Relaxed structures: NbRhNi2

Films of NbRhNi2 were cut with (001) or (100) faces. Each has the bulk's composition, and bare surfaces. Indices refer to the conventional cell of the ordered crystal (Pmmn). The in-plane lattice was held at the bulk's, and all atoms relaxed.

The (001) surface of NbRhNi2 (Pmmn), 9.2 Å film, relaxed in r2SCAN:
16
Lattice="4.2444 0 0 0 5.2609 0 0 0 20.6766" pbc="T T F"
Rh 2.122 0 6.63
Nb 2.122 2.63 6.641
Ni 0 1.297 7.291
Ni 0 3.964 7.291
Ni 2.122 1.326 8.795
Ni 2.122 3.935 8.795
Rh 0 2.63 9.479
Nb 0 0 9.587
Nb 2.122 2.63 11.089
Rh 2.122 0 11.198
Ni 0 1.304 11.881
Ni 0 3.957 11.881
Ni 2.122 1.333 13.385
Ni 2.122 3.928 13.385
Nb 0 0 14.035
Rh 0 2.63 14.046

The (001) surface of NbRhNi2 (Pmmn), 9.2 Å film, relaxed in PBEsol:
16
Lattice="4.227 0 0 0 5.241 0 0 0 20.6766" pbc="T T F"
Rh 2.114 0 6.652
Nb 2.114 2.621 6.654
Ni 0 1.296 7.305
Ni 0 3.945 7.305
Ni 2.114 1.321 8.808
Ni 2.114 3.92 8.808
Rh 0 2.621 9.486
Nb 0 0 9.586
Nb 2.114 2.621 11.091
Rh 2.114 0 11.191
Ni 0 1.299 11.868
Ni 0 3.942 11.868
Ni 2.114 1.325 13.372
Ni 2.114 3.916 13.372
Nb 0 0 14.023
Rh 0 2.621 14.024

The (100) surface of NbRhNi2 (Pmmn), 8.5 Å film, relaxed in r2SCAN:
16
Lattice="5.2609 0 0 0 4.6177 0 0 0 19.3423" pbc="T T F"
Rh 0 0.748 6.47
Ni 1.265 3.059 6.534
Ni 3.995 3.059 6.534
Nb 2.63 0.761 6.601
Ni 1.311 1.575 8.617
Ni 3.95 1.575 8.617
Rh 2.63 3.778 8.591
Nb 0 3.868 8.584
Ni 1.319 3.043 10.726
Ni 3.942 3.043 10.726
Nb 2.63 0.75 10.758
Rh 0 0.84 10.751
Nb 0 3.857 12.741
Ni 1.365 1.558 12.808
Ni 3.896 1.558 12.808
Rh 2.63 3.87 12.872

The (100) surface of NbRhNi2 (Pmmn), 8.5 Å film, relaxed in PBEsol:
16
Lattice="5.241 0 0 0 4.5926 0 0 0 19.3423" pbc="T T F"
Rh 0 0.75 6.486
Ni 1.264 3.048 6.547
Ni 3.977 3.048 6.547
Nb 2.621 0.76 6.606
Ni 1.308 1.563 8.622
Ni 3.933 1.563 8.622
Nb 0 3.845 8.59
Rh 2.621 3.757 8.596
Rh 0 0.835 10.746
Ni 1.313 3.03 10.721
Ni 3.928 3.03 10.721
Nb 2.621 0.747 10.752
Nb 0 3.833 12.736
Ni 1.356 1.545 12.796
Ni 3.885 1.545 12.796
Rh 2.621 3.843 12.856
